Relaxed structures: Cs2PbF2Cl2

In Cs2PbF2Cl2, every Cs atom was replaced by K or Rb. Each began in the structure of Cs2PbF2Cl2, and the atoms and the lattice relaxed within its symmetry.

Cs2PbF2Cl2 (I4/mmm), relaxed in r2SCAN+rVV10+SOC:
{"group": "I4/mmm", "cell": {"a": 4.868, "c": 17.058}, "sites": [["Cl", "4e", 0, 0, 0.1688], ["Cs", "4e", 0, 0, 0.3699], ["F", "4c", 0, 0.5, 0], ["Pb", "2a", 0, 0, 0]]}

K2PbF2Cl2 (I4/mmm), unstable to distortion according to a learned potential, relaxed in PBEsol:
{"group": "I4/mmm", "cell": {"a": 4.729, "c": 16.437}, "sites": [["Cl", "4e", 0, 0, 0.1741], ["F", "4c", 0, 0.5, 0], ["K", "4e", 0, 0, 0.3611], ["Pb", "2a", 0, 0, 0]]}

K2PbF2Cl2 (I4/mmm), unstable to distortion according to a learned potential, relaxed in r2SCAN:
{"group": "I4/mmm", "cell": {"a": 4.743, "c": 16.512}, "sites": [["Cl", "4e", 0, 0, 0.1745], ["F", "4c", 0, 0.5, 0], ["K", "4e", 0, 0, 0.3626], ["Pb", "2a", 0, 0, 0]]}

K2PbF2Cl2 (I4/mmm), unstable to distortion according to a learned potential, relaxed in r2SCAN+rVV10+SOC:
{"group": "I4/mmm", "cell": {"a": 4.715, "c": 16.25}, "sites": [["Cl", "4e", 0, 0, 0.1758], ["F", "4c", 0, 0.5, 0], ["K", "4e", 0, 0, 0.3651], ["Pb", "2a", 0, 0, 0]]}

Rb2PbF2Cl2 (I4/mmm), unstable to distortion according to a learned potential, relaxed in PBEsol:
{"group": "I4/mmm", "cell": {"a": 4.778, "c": 16.775}, "sites": [["Cl", "4e", 0, 0, 0.1709], ["F", "4c", 0, 0.5, 0], ["Pb", "2a", 0, 0, 0], ["Rb", "4e", 0, 0, 0.3642]]}

Rb2PbF2Cl2 (I4/mmm), unstable to distortion according to a learned potential, relaxed in r2SCAN:
{"group": "I4/mmm", "cell": {"a": 4.801, "c": 16.853}, "sites": [["Cl", "4e", 0, 0, 0.1713], ["F", "4c", 0, 0.5, 0], ["Pb", "2a", 0, 0, 0], ["Rb", "4e", 0, 0, 0.366]]}

Rb2PbF2Cl2 (I4/mmm), unstable to distortion according to a learned potential, relaxed in r2SCAN+rVV10+SOC:
{"group": "I4/mmm", "cell": {"a": 4.769, "c": 16.582}, "sites": [["Cl", "4e", 0, 0, 0.1727], ["F", "4c", 0, 0.5, 0], ["Pb", "2a", 0, 0, 0], ["Rb", "4e", 0, 0, 0.368]]}

Rb2PbF2Cl2 (I4/mmm), held on the lattice of Cs2PbF2Cl2, relaxed in HSE06:
{"group": "I4/mmm", "cell": {"a": 4.927, "c": 17.684}, "sites": [["Cl", "4e", 0, 0, 0.1657], ["F", "4c", 0, 0.5, 0], ["Pb", "2a", 0, 0, 0], ["Rb", "4e", 0, 0, 0.3619]]}

Rb2PbF2Cl2 (I4/mmm), held on the lattice of Cs2PbF2Cl2, relaxed in PBEsol:
{"group": "I4/mmm", "cell": {"a": 4.865, "c": 17.212}, "sites": [["Cl", "4e", 0, 0, 0.1677], ["F", "4c", 0, 0.5, 0], ["Pb", "2a", 0, 0, 0], ["Rb", "4e", 0, 0, 0.3633]]}

Rb2PbF2Cl2 (I4/mmm), held on the lattice of Cs2PbF2Cl2, relaxed in r2SCAN:
{"group": "I4/mmm", "cell": {"a": 4.905, "c": 17.357}, "sites": [["Cl", "4e", 0, 0, 0.1676], ["F", "4c", 0, 0.5, 0], ["Pb", "2a", 0, 0, 0], ["Rb", "4e", 0, 0, 0.3651]]}

Rb2PbF2Cl2 (I4/mmm), held on the lattice of Cs2PbF2Cl2, relaxed in r2SCAN+rVV10+SOC:
{"group": "I4/mmm", "cell": {"a": 4.868, "c": 17.058}, "sites": [["Cl", "4e", 0, 0, 0.1693], ["F", "4c", 0, 0.5, 0], ["Pb", "2a", 0, 0, 0], ["Rb", "4e", 0, 0, 0.3668]]}
